Relaxed structures from a DFT study of these cases:
- tricarbonyl(2,3-dimethylbutadiene)ruthenium adsorbed on a full inhibitor layer of pyridine (bound by pyridine → C5H4N* + ½ H2; 4.5 per nm²) on bare TiN(100)
- the reaction Ru(dmbd)(CO)3 → Ru(CO)3* + dmbd* (Ru(dmbd)(CO)3 = tricarbonyl(2,3-dimethylbutadiene)ruthenium) at a full inhibitor layer of pyridine (bound by pyridine → C5H4N* + ½ H2; 4.5 per nm²) on bare TiN(100)
- the reaction [C5H4N]* + Ru(dmbd)(CO)3 → [C5H4N]Ru(dmbd)(CO)2* + CO (Ru(dmbd)(CO)3 = tricarbonyl(2,3-dimethylbutadiene)ruthenium) at a full inhibitor layer of pyridine (bound by pyridine → C5H4N* + ½ H2; 4.5 per nm²) on bare TiN(100)
- tricarbonyl(2,3-dimethylbutadiene)ruthenium adsorbed on a full inhibitor layer of pyridine (bound by pyridine → C5H4N* + ½ H2; 4.5 per nm²), less one molecule per cell, on bare TiN(100)
- the reaction Ru(dmbd)(CO)3 → Ru(dmbd)(CO)2* + CO* (Ru(dmbd)(CO)3 = tricarbonyl(2,3-dimethylbutadiene)ruthenium) at a full inhibitor layer of pyridine (bound by pyridine → C5H4N* + ½ H2; 4.5 per nm²), less one molecule per cell, on bare TiN(100)
- the reaction [C5H4N]* + Ru(dmbd)(CO)3 → [C5H4N]Ru(dmbd)(CO)2* + CO (Ru(dmbd)(CO)3 = tricarbonyl(2,3-dimethylbutadiene)ruthenium) at a full inhibitor layer of pyridine (bound by pyridine → C5H4N* + ½ H2; 4.5 per nm²), less one molecule per cell, on bare TiN(100)

They can include metastable forms and reference structures, such as a clean host or a free molecule. Learned potentials proposed many of the starting structures, and made any amorphous part.

A slab (C49H42N88O3RuTi80), relaxed in r2SCAN+rVV10 with the first 80 atoms held:
263
Lattice="13.3585 0 0 0 13.3585 0 0 0 30" pbc="T T F"
N 0 0 6
N 6.679 0 6
Ti 4.676 0.668 6
Ti 11.355 0.668 6
N 2.672 1.336 6
N 9.351 1.336 6
Ti 0.668 2.004 6
Ti 7.347 2.004 6
N 5.343 2.672 6
N 12.023 2.672 6
Ti 3.34 3.34 6
Ti 10.019 3.34 6
N 1.336 4.008 6
N 8.015 4.008 6
Ti 6.011 4.676 6
Ti 12.691 4.676 6
N 4.008 5.343 6
N 10.687 5.343 6
Ti 2.004 6.011 6
Ti 8.683 6.011 6
N 0 6.679 6
N 6.679 6.679 6
Ti 4.676 7.347 6
Ti 11.355 7.347 6
N 2.672 8.015 6
N 9.351 8.015 6
Ti 0.668 8.683 6
Ti 7.347 8.683 6
N 5.343 9.351 6
N 12.023 9.351 6
Ti 3.34 10.019 6
Ti 10.019 10.019 6
N 1.336 10.687 6
N 8.015 10.687 6
Ti 6.011 11.355 6
Ti 12.691 11.355 6
N 4.008 12.023 6
N 10.687 12.023 6
Ti 2.004 12.691 6
Ti 8.683 12.691 6
Ti 0 0 8.112
Ti 6.679 0 8.112
N 4.676 0.668 8.112
N 11.355 0.668 8.112
Ti 2.672 1.336 8.112
Ti 9.351 1.336 8.112
N 0.668 2.004 8.112
N 7.347 2.004 8.112
Ti 5.343 2.672 8.112
Ti 12.023 2.672 8.112
N 3.34 3.34 8.112
N 10.019 3.34 8.112
Ti 1.336 4.008 8.112
Ti 8.015 4.008 8.112
N 6.011 4.676 8.112
N 12.691 4.676 8.112
Ti 4.008 5.343 8.112
Ti 10.687 5.343 8.112
N 2.004 6.011 8.112
N 8.683 6.011 8.112
Ti 0 6.679 8.112
Ti 6.679 6.679 8.112
N 4.676 7.347 8.112
N 11.355 7.347 8.112
Ti 2.672 8.015 8.112
Ti 9.351 8.015 8.112
N 0.668 8.683 8.112
N 7.347 8.683 8.112
Ti 5.343 9.351 8.112
Ti 12.023 9.351 8.112
N 3.34 10.019 8.112
N 10.019 10.019 8.112
Ti 1.336 10.687 8.112
Ti 8.015 10.687 8.112
N 6.011 11.355 8.112
N 12.691 11.355 8.112
Ti 4.008 12.023 8.112
Ti 10.687 12.023 8.112
N 2.004 12.691 8.112
N 8.683 12.691 8.112
Ti 4.677 0.654 10.238
Ti 11.371 0.675 10.221
N 9.349 1.337 10.249
Ti 7.329 2.002 10.228
N 5.336 2.666 10.244
N 12.028 2.681 10.244
Ti 10.023 3.351 10.231
N 8.023 4.013 10.242
Ti 6.032 4.667 10.221
Ti 12.713 4.67 10.226
N 4.003 5.329 10.248
N 10.69 5.358 10.249
Ti 1.976 6.008 10.225
Ti 8.66 6.037 10.222
N 6.674 6.677 10.241
N 13.356 6.684 10.242
Ti 4.682 7.341 10.23
Ti 11.369 7.373 10.244
N 2.675 8.007 10.247
N 9.358 8.027 10.246
Ti 0.675 8.68 10.23
Ti 7.36 8.685 10.24
Ti 3.319 10.02 10.232
Ti 10.01 10.039 10.239
N 1.332 10.686 10.241
Ti 12.689 11.349 10.234
N 10.683 12.034 10.241
Ti 8.669 12.671 10.239
N 6.682 0.001 10.26
N 2.671 1.322 10.263
Ti 0.665 1.994 10.252
Ti 3.328 3.302 10.251
N 1.339 3.994 10.254
N 5.341 9.355 10.257
N 12.02 9.357 10.259
N 8.012 10.684 10.268
Ti 6.026 11.372 10.254
N 4.007 12.016 10.25
Ti 1.995 12.697 10.251
N 13.357 13.356 10.261
N 4.687 0.664 12.232
Ti 9.357 1.359 12.236
Ti 4.002 5.324 12.23
Ti 10.695 5.361 12.233
N 0.671 8.676 12.22
Ti 5.332 9.343 12.247
N 12.676 11.374 12.23
N 11.34 0.73 12.258
N 0.682 1.959 12.317
N 7.388 2.041 12.269
Ti 8.031 4.032 12.347
N 5.982 4.643 12.276
N 12.685 4.726 12.269
N 2.023 5.96 12.271
N 8.717 6.04 12.276
N 7.305 8.652 12.282
N 10.048 10.043 12.32
N 1.965 12.654 12.311
Ti 6.696 0.022 12.448
Ti 5.341 2.668 12.355
Ti 12.012 2.702 12.408
N 3.337 3.327 12.443
N 10.024 3.36 12.415
Ti 1.339 3.98 12.375
Ti 0.008 6.701 12.421
Ti 6.656 6.66 12.405
N 4.67 7.328 12.406
N 11.36 7.354 12.429
Ti 2.685 7.987 12.354
Ti 9.355 8.022 12.352
Ti 12.023 9.381 12.388
N 3.34 10.008 12.412
Ti 1.351 10.665 12.414
N 6.014 11.346 12.434
Ti 4.013 12.005 12.357
Ti 10.657 12.042 12.396
N 8.677 12.705 12.415
Ti 13.323 13.343 12.399
Ti 2.677 1.299 12.455
Ti 8.001 10.665 12.462
N 5.735 2.097 14.412
C 12.709 3.176 14.446
N 0.629 3.682 14.446
N 7.761 4.742 14.421
C 6.99 5.88 14.45
N 2.094 7.556 14.402
N 8.984 8.581 14.414
N 12.69 9.815 14.424
C 0.607 10.301 14.431
N 3.765 12.631 14.398
C 11.236 12.588 14.416
C 3.121 0.479 14.493
C 6.447 0.925 14.481
C 0.814 7.067 14.455
C 8.304 9.776 14.505
N 12.51 13.083 14.481
H 4.865 3.718 15.346
H 9.84 6.933 15.313
H 4.732 11.041 15.288
H 8.866 3.321 15.424
H 3.834 8.111 15.355
C 5.445 2.812 15.503
C 8.253 4.21 15.542
H 2.255 4.39 15.5
C 2.828 7.732 15.504
C 9.317 7.869 15.493
H 10.971 9.39 15.463
C 4.202 11.972 15.475
H 9.448 12.211 15.515
H 0.682 0.466 15.637
C 1.248 3.988 15.588
C 11.998 9.701 15.56
C 10.459 12.59 15.576
C 13.019 0.11 15.653
C 6.938 0.563 15.741
H 11.046 2.672 15.697
C 12.056 3.067 15.676
C 6.616 6.371 15.704
C 0.268 6.853 15.723
C 1.197 10.557 15.668
H 2.217 10.907 15.697
C 2.911 0.975 15.784
H 12.604 6.496 15.801
H 5.987 7.253 15.756
C 7.918 10.171 15.791
H 7.547 13.031 15.826
H 2.419 1.932 15.903
H 7.312 11.065 15.903
C 12.297 0.081 16.836
C 5.87 2.446 16.767
C 0.65 3.832 16.83
C 7.971 4.726 16.798
C 2.333 7.474 16.771
C 9.023 8.286 16.779
C 12.539 9.978 16.801
C 3.985 12.43 16.76
C 10.976 13.021 16.791
C 3.315 0.278 16.914
C 6.661 1.311 16.879
C 12.695 3.387 16.87
C 7.096 5.802 16.879
C 1.012 7.056 16.877
C 8.287 9.452 16.923
C 0.503 10.391 16.856
O 5.156 9.352 17.193
H 5.617 3.059 17.622
H 2.956 7.631 17.644
H 9.329 7.686 17.627
H 4.322 11.851 17.608
H 1.197 4.094 17.727
H 8.391 4.259 17.68
H 11.926 9.875 17.689
H 10.363 13.012 17.689
H 12.769 0.409 17.754
H 7.054 1.012 17.847
H 12.18 3.274 17.818
H 6.816 6.21 17.845
H 0.983 10.6 17.809
H 3.126 0.682 17.905
H 0.57 6.881 17.853
H 7.982 9.785 17.909
C 5.124 9.508 18.327
H 7.135 12.062 18.655
H 4.907 12.484 19.527
H 8.354 11.165 19.576
C 7.518 11.856 19.657
H 7.908 12.8 20.053
Ru 5.029 9.655 20.231
C 5.444 7.8 20.396
C 3.127 9.534 20.368
C 5.083 11.858 20.394
O 5.68 6.684 20.521
O 1.987 9.498 20.466
C 6.424 11.37 20.557
H 8.516 9.567 20.923
H 4.5 12.14 21.262
C 6.624 10.403 21.584
C 7.947 9.742 21.835
H 7.805 8.787 22.339
C 5.461 10.053 22.355
H 8.555 10.372 22.492
H 4.795 10.831 22.709
H 5.569 9.221 23.04

A slab (C44H38N87O3RuTi80), relaxed in r2SCAN+rVV10 with the first 80 atoms held:
253
Lattice="13.3585 0 0 0 13.3585 0 0 0 30" pbc="T T F"
N 0 0 6
N 6.679 0 6
Ti 4.676 0.668 6
Ti 11.355 0.668 6
N 2.672 1.336 6
N 9.351 1.336 6
Ti 0.668 2.004 6
Ti 7.347 2.004 6
N 5.343 2.672 6
N 12.023 2.672 6
Ti 3.34 3.34 6
Ti 10.019 3.34 6
N 1.336 4.008 6
N 8.015 4.008 6
Ti 6.011 4.676 6
Ti 12.691 4.676 6
N 4.008 5.343 6
N 10.687 5.343 6
Ti 2.004 6.011 6
Ti 8.683 6.011 6
N 0 6.679 6
N 6.679 6.679 6
Ti 4.676 7.347 6
Ti 11.355 7.347 6
N 2.672 8.015 6
N 9.351 8.015 6
Ti 0.668 8.683 6
Ti 7.347 8.683 6
N 5.343 9.351 6
N 12.023 9.351 6
Ti 3.34 10.019 6
Ti 10.019 10.019 6
N 1.336 10.687 6
N 8.015 10.687 6
Ti 6.011 11.355 6
Ti 12.691 11.355 6
N 4.008 12.023 6
N 10.687 12.023 6
Ti 2.004 12.691 6
Ti 8.683 12.691 6
Ti 0 0 8.112
Ti 6.679 0 8.112
N 4.676 0.668 8.112
N 11.355 0.668 8.112
Ti 2.672 1.336 8.112
Ti 9.351 1.336 8.112
N 0.668 2.004 8.112
N 7.347 2.004 8.112
Ti 5.343 2.672 8.112
Ti 12.023 2.672 8.112
N 3.34 3.34 8.112
N 10.019 3.34 8.112
Ti 1.336 4.008 8.112
Ti 8.015 4.008 8.112
N 6.011 4.676 8.112
N 12.691 4.676 8.112
Ti 4.008 5.343 8.112
Ti 10.687 5.343 8.112
N 2.004 6.011 8.112
N 8.683 6.011 8.112
Ti 0 6.679 8.112
Ti 6.679 6.679 8.112
N 4.676 7.347 8.112
N 11.355 7.347 8.112
Ti 2.672 8.015 8.112
Ti 9.351 8.015 8.112
N 0.668 8.683 8.112
N 7.347 8.683 8.112
Ti 5.343 9.351 8.112
Ti 12.023 9.351 8.112
N 3.34 10.019 8.112
N 10.019 10.019 8.112
Ti 1.336 10.687 8.112
Ti 8.015 10.687 8.112
N 6.011 11.355 8.112
N 12.691 11.355 8.112
Ti 4.008 12.023 8.112
Ti 10.687 12.023 8.112
N 2.004 12.691 8.112
N 8.683 12.691 8.112
Ti 4.681 0.658 10.238
Ti 11.37 0.673 10.227
Ti 7.329 2.003 10.228
N 12.027 2.679 10.249
Ti 10.024 3.35 10.235
N 8.022 4.013 10.244
Ti 6.029 4.668 10.227
Ti 12.717 4.672 10.229
N 10.687 5.348 10.248
Ti 1.979 6.01 10.237
Ti 8.658 6.035 10.223
N 6.671 6.676 10.243
N 13.355 6.677 10.241
Ti 4.673 7.339 10.238
Ti 11.355 7.346 10.234
N 2.677 8.007 10.247
N 9.354 8.026 10.249
Ti 0.682 8.647 10.207
Ti 7.354 8.68 10.241
N 12.017 9.354 10.239
Ti 3.345 10.013 10.231
Ti 9.987 10.044 10.223
N 1.334 10.689 10.234
Ti 6.026 11.375 10.248
Ti 12.668 11.376 10.215
N 10.681 12.034 10.244
Ti 2.008 12.726 10.231
Ti 8.68 12.672 10.242
N 6.685 0.001 10.256
N 13.356 0.001 10.252
N 2.674 1.332 10.26
N 9.351 1.336 10.253
Ti 0.659 1.993 10.255
N 5.337 2.668 10.252
Ti 3.328 3.304 10.257
N 1.34 3.995 10.262
N 4.001 5.329 10.257
N 5.345 9.353 10.257
N 8.005 10.685 10.261
N 4.009 12.018 10.25
N 4.69 0.661 12.238
Ti 9.357 1.349 12.24
Ti 3.998 5.331 12.244
Ti 10.693 5.358 12.235
Ti 12.02 9.352 12.215
Ti 1.343 10.682 12.206
N 11.341 0.707 12.293
N 0.686 1.962 12.318
N 7.392 2.041 12.264
N 5.984 4.646 12.291
N 12.678 4.718 12.281
N 2.016 5.976 12.309
N 8.72 6.042 12.269
N 7.308 8.649 12.29
N 0.651 8.721 12.254
Ti 5.328 9.341 12.251
N 10.047 10.045 12.289
N 12.706 11.317 12.268
N 1.962 12.661 12.293
Ti 6.693 0.011 12.434
Ti 5.349 2.665 12.369
Ti 12.015 2.684 12.418
N 3.338 3.329 12.446
N 10.023 3.354 12.415
Ti 1.327 3.986 12.387
Ti 8.031 4.031 12.351
Ti 0.008 6.696 12.411
Ti 6.661 6.665 12.41
N 4.668 7.333 12.415
N 11.354 7.358 12.41
Ti 2.665 8.006 12.359
Ti 9.357 8.035 12.361
N 3.328 10.014 12.404
Ti 7.992 10.674 12.441
N 6.01 11.346 12.43
Ti 4.002 12.005 12.359
Ti 10.675 12.022 12.413
N 8.684 12.7 12.417
Ti 13.331 13.341 12.378
Ti 2.684 1.307 12.45
N 5.796 2.067 14.428
N 7.809 4.77 14.421
C 7.069 5.929 14.449
N 1.951 7.767 14.434
N 9.087 8.729 14.438
N 3.673 12.612 14.416
C 3.14 0.514 14.487
C 6.501 0.889 14.457
C 12.724 3.089 14.462
N 0.592 3.705 14.458
C 0.704 7.194 14.454
C 8.274 9.837 14.478
C 11.417 12.334 14.454
N 12.651 12.928 14.452
H 4.428 10.933 15.349
H 8.949 3.367 15.414
H 5.02 3.701 15.421
H 10.206 7.311 15.429
H 3.505 8.68 15.442
H 0.906 0.279 15.51
C 5.59 2.783 15.535
C 8.365 4.276 15.531
H 2.135 4.592 15.5
C 4.003 11.921 15.513
C 1.177 4.09 15.596
C 2.513 8.248 15.55
C 9.556 8.172 15.557
C 13.303 13.152 15.596
C 7.072 0.513 15.678
H 11.168 2.328 15.728
C 12.122 2.848 15.701
C 6.817 6.505 15.696
H 12.43 6.647 15.731
C 0.045 7.124 15.687
H 6.22 7.412 15.746
C 7.801 10.233 15.735
H 9.886 11.514 15.701
C 10.861 11.981 15.686
H 7.696 12.985 15.711
C 3.011 1.072 15.765
H 7.077 11.038 15.792
H 2.624 2.08 15.858
C 6.868 1.256 16.835
C 6.089 2.403 16.769
C 0.603 3.874 16.839
C 8.2 4.87 16.772
C 0.606 7.651 16.843
C 1.87 8.229 16.776
C 9.218 8.634 16.819
C 3.843 12.429 16.788
C 12.796 12.793 16.834
C 3.351 0.366 16.91
C 12.731 3.232 16.89
C 7.385 5.992 16.857
C 8.277 9.651 16.907
C 11.544 12.195 16.878
O 3.763 4.754 17.42
H 5.898 3.02 17.637
H 8.684 4.443 17.643
H 2.343 8.673 17.642
H 4.123 11.834 17.649
H 1.112 4.209 17.734
H 9.642 8.164 17.698
H 0.019 12.987 17.727
H 7.316 0.946 17.774
H 12.254 3.032 17.844
H 7.216 6.481 17.81
H 0.069 7.617 17.785
H 11.105 11.893 17.825
H 3.238 0.823 17.888
H 7.926 9.996 17.873
O 5.268 9.003 18.22
C 3.934 5.456 18.308
C 4.918 8.085 18.81
H 6.637 4.888 19.465
Ru 4.306 6.573 19.812
H 5.175 3.101 20.036
C 2.487 7.111 20.021
C 6.216 5.549 20.216
O 1.4 7.431 20.205
H 6.924 6.262 20.621
C 4.874 3.518 20.998
H 3.816 3.309 21.145
C 5.201 4.98 21.061
H 5.433 2.983 21.772
C 4.901 7.273 21.816
H 5.95 7.541 21.789
C 4.51 5.893 21.91
H 4.278 7.986 22.344
H 2.798 4.654 22.404
C 3.391 5.47 22.814
H 2.727 6.31 23.019
H 3.801 5.137 23.773

A slab (C44H38N87O3RuTi80), relaxed in r2SCAN+rVV10 with the first 80 atoms held:
253
Lattice="13.3585 0 0 0 13.3585 0 0 0 30" pbc="T T F"
N 0 0 6
N 6.679 0 6
Ti 4.676 0.668 6
Ti 11.355 0.668 6
N 2.672 1.336 6
N 9.351 1.336 6
Ti 0.668 2.004 6
Ti 7.347 2.004 6
N 5.343 2.672 6
N 12.023 2.672 6
Ti 3.34 3.34 6
Ti 10.019 3.34 6
N 1.336 4.008 6
N 8.015 4.008 6
Ti 6.011 4.676 6
Ti 12.691 4.676 6
N 4.008 5.343 6
N 10.687 5.343 6
Ti 2.004 6.011 6
Ti 8.683 6.011 6
N 0 6.679 6
N 6.679 6.679 6
Ti 4.676 7.347 6
Ti 11.355 7.347 6
N 2.672 8.015 6
N 9.351 8.015 6
Ti 0.668 8.683 6
Ti 7.347 8.683 6
N 5.343 9.351 6
N 12.023 9.351 6
Ti 3.34 10.019 6
Ti 10.019 10.019 6
N 1.336 10.687 6
N 8.015 10.687 6
Ti 6.011 11.355 6
Ti 12.691 11.355 6
N 4.008 12.023 6
N 10.687 12.023 6
Ti 2.004 12.691 6
Ti 8.683 12.691 6
Ti 0 0 8.112
Ti 6.679 0 8.112
N 4.676 0.668 8.112
N 11.355 0.668 8.112
Ti 2.672 1.336 8.112
Ti 9.351 1.336 8.112
N 0.668 2.004 8.112
N 7.347 2.004 8.112
Ti 5.343 2.672 8.112
Ti 12.023 2.672 8.112
N 3.34 3.34 8.112
N 10.019 3.34 8.112
Ti 1.336 4.008 8.112
Ti 8.015 4.008 8.112
N 6.011 4.676 8.112
N 12.691 4.676 8.112
Ti 4.008 5.343 8.112
Ti 10.687 5.343 8.112
N 2.004 6.011 8.112
N 8.683 6.011 8.112
Ti 0 6.679 8.112
Ti 6.679 6.679 8.112
N 4.676 7.347 8.112
N 11.355 7.347 8.112
Ti 2.672 8.015 8.112
Ti 9.351 8.015 8.112
N 0.668 8.683 8.112
N 7.347 8.683 8.112
Ti 5.343 9.351 8.112
Ti 12.023 9.351 8.112
N 3.34 10.019 8.112
N 10.019 10.019 8.112
Ti 1.336 10.687 8.112
Ti 8.015 10.687 8.112
N 6.011 11.355 8.112
N 12.691 11.355 8.112
Ti 4.008 12.023 8.112
Ti 10.687 12.023 8.112
N 2.004 12.691 8.112
N 8.683 12.691 8.112
Ti 4.681 0.657 10.238
Ti 11.37 0.673 10.229
Ti 7.33 2.002 10.228
Ti 10.025 3.349 10.236
N 8.023 4.012 10.243
Ti 6.029 4.668 10.226
Ti 12.716 4.671 10.228
N 10.687 5.348 10.248
Ti 1.98 6.01 10.235
Ti 8.658 6.036 10.223
N 6.671 6.676 10.244
N 13.354 6.677 10.239
Ti 4.674 7.339 10.239
Ti 11.354 7.346 10.234
N 2.677 8.007 10.247
N 9.353 8.026 10.25
Ti 0.682 8.648 10.207
Ti 7.353 8.68 10.242
N 12.016 9.354 10.239
Ti 3.345 10.013 10.232
Ti 9.987 10.044 10.223
N 1.334 10.689 10.234
Ti 12.667 11.376 10.215
N 10.681 12.034 10.245
Ti 2.007 12.726 10.231
Ti 8.68 12.673 10.243
N 6.685 0.001 10.257
N 13.356 0.001 10.253
N 2.674 1.332 10.259
N 9.351 1.336 10.253
Ti 0.658 1.992 10.255
N 5.337 2.668 10.251
N 12.027 2.679 10.251
Ti 3.328 3.304 10.256
N 1.34 3.995 10.259
N 4.002 5.329 10.256
N 5.345 9.353 10.258
N 8.004 10.685 10.261
Ti 6.026 11.375 10.25
N 4.009 12.017 10.251
N 4.689 0.66 12.239
Ti 9.359 1.349 12.241
Ti 4 5.331 12.243
Ti 10.692 5.358 12.235
Ti 12.02 9.352 12.216
Ti 1.342 10.682 12.206
N 11.342 0.708 12.295
N 0.686 1.962 12.319
N 7.392 2.04 12.265
Ti 8.03 4.028 12.349
N 5.984 4.646 12.288
N 12.679 4.718 12.279
N 2.015 5.976 12.308
N 8.72 6.042 12.269
N 7.307 8.648 12.29
N 0.651 8.722 12.252
Ti 5.328 9.34 12.252
N 10.046 10.044 12.291
N 12.706 11.317 12.268
N 1.961 12.661 12.292
Ti 6.692 0.014 12.438
Ti 2.683 1.305 12.449
Ti 5.346 2.667 12.369
Ti 12.019 2.688 12.424
N 3.339 3.33 12.444
N 10.024 3.354 12.415
Ti 1.331 3.988 12.382
Ti 0.005 6.694 12.404
Ti 6.663 6.663 12.411
N 4.668 7.332 12.416
N 11.354 7.358 12.41
Ti 2.664 8.003 12.359
Ti 9.357 8.036 12.362
N 3.328 10.014 12.403
Ti 7.992 10.676 12.441
N 6.009 11.347 12.43
Ti 4.003 12.005 12.36
Ti 10.675 12.02 12.413
N 8.683 12.701 12.418
Ti 13.33 13.341 12.38
N 5.782 2.074 14.429
N 0.615 3.721 14.45
N 7.807 4.754 14.414
C 7.069 5.913 14.449
C 0.685 7.207 14.444
N 1.939 7.766 14.435
N 9.073 8.726 14.442
N 3.664 12.608 14.417
C 3.131 0.51 14.486
C 6.487 0.896 14.462
C 12.745 3.107 14.47
C 8.265 9.838 14.477
C 11.411 12.329 14.454
N 12.643 12.927 14.456
H 8.934 3.332 15.395
H 4.991 3.704 15.419
H 10.157 7.288 15.443
H 4.407 10.926 15.357
H 0.891 0.287 15.519
C 5.56 2.786 15.538
C 8.354 4.243 15.52
H 2.173 4.615 15.469
C 2.482 8.271 15.55
H 3.485 8.679 15.456
C 3.982 11.914 15.517
C 1.212 4.117 15.578
C 9.517 8.157 15.565
C 13.289 13.156 15.602
C 7.04 0.515 15.689
C 12.155 2.882 15.718
C 6.812 6.475 15.701
H 12.364 6.74 15.691
C 13.348 7.196 15.658
C 7.776 10.23 15.729
H 9.877 11.504 15.697
C 10.852 11.975 15.685
H 7.662 12.987 15.729
C 2.99 1.066 15.763
H 11.199 2.367 15.761
H 6.218 7.383 15.758
H 7.054 11.038 15.779
H 2.603 2.075 15.854
C 6.818 1.253 16.846
C 6.04 2.4 16.777
C 0.651 3.917 16.828
C 8.183 4.822 16.768
C 0.522 7.771 16.804
C 1.802 8.313 16.755
C 9.163 8.613 16.826
C 3.809 12.421 16.791
C 12.777 12.799 16.839
C 3.318 0.358 16.91
C 12.776 3.278 16.897
C 7.371 5.944 16.858
C 8.229 9.637 16.904
C 11.528 12.196 16.88
H 5.834 3.009 17.647
H 8.652 4.382 17.639
O 3.878 4.985 17.552
H 2.263 8.778 17.617
H 1.175 4.258 17.711
H 13.297 7.806 17.72
H 9.561 8.129 17.708
H 4.082 11.825 17.652
H 13.353 13.001 17.734
H 7.25 0.936 17.791
H 7.201 6.422 17.815
O 5.007 9.261 17.849
H 11.084 11.897 17.825
H 3.198 0.815 17.888
H 12.307 3.09 17.858
H 7.864 9.979 17.868
C 4.134 5.732 18.382
C 4.821 8.39 18.573
H 1.013 6.589 19.385
H 1.273 8.676 19.675
Ru 4.489 6.969 19.803
H 1.452 4.994 20
H 2.468 9.902 20.123
C 6.286 6.492 20.236
C 1.325 6.041 20.273
C 1.927 9.022 20.474
O 7.343 6.196 20.566
C 2.588 6.575 20.881
H 0.513 6.091 21.005
C 2.878 7.969 20.956
H 3.456 4.63 21.171
H 1.293 9.342 21.306
C 3.605 5.686 21.366
H 4.446 9.364 21.424
C 4.161 8.321 21.505
H 4.115 5.895 22.298
H 4.515 7.84 22.409
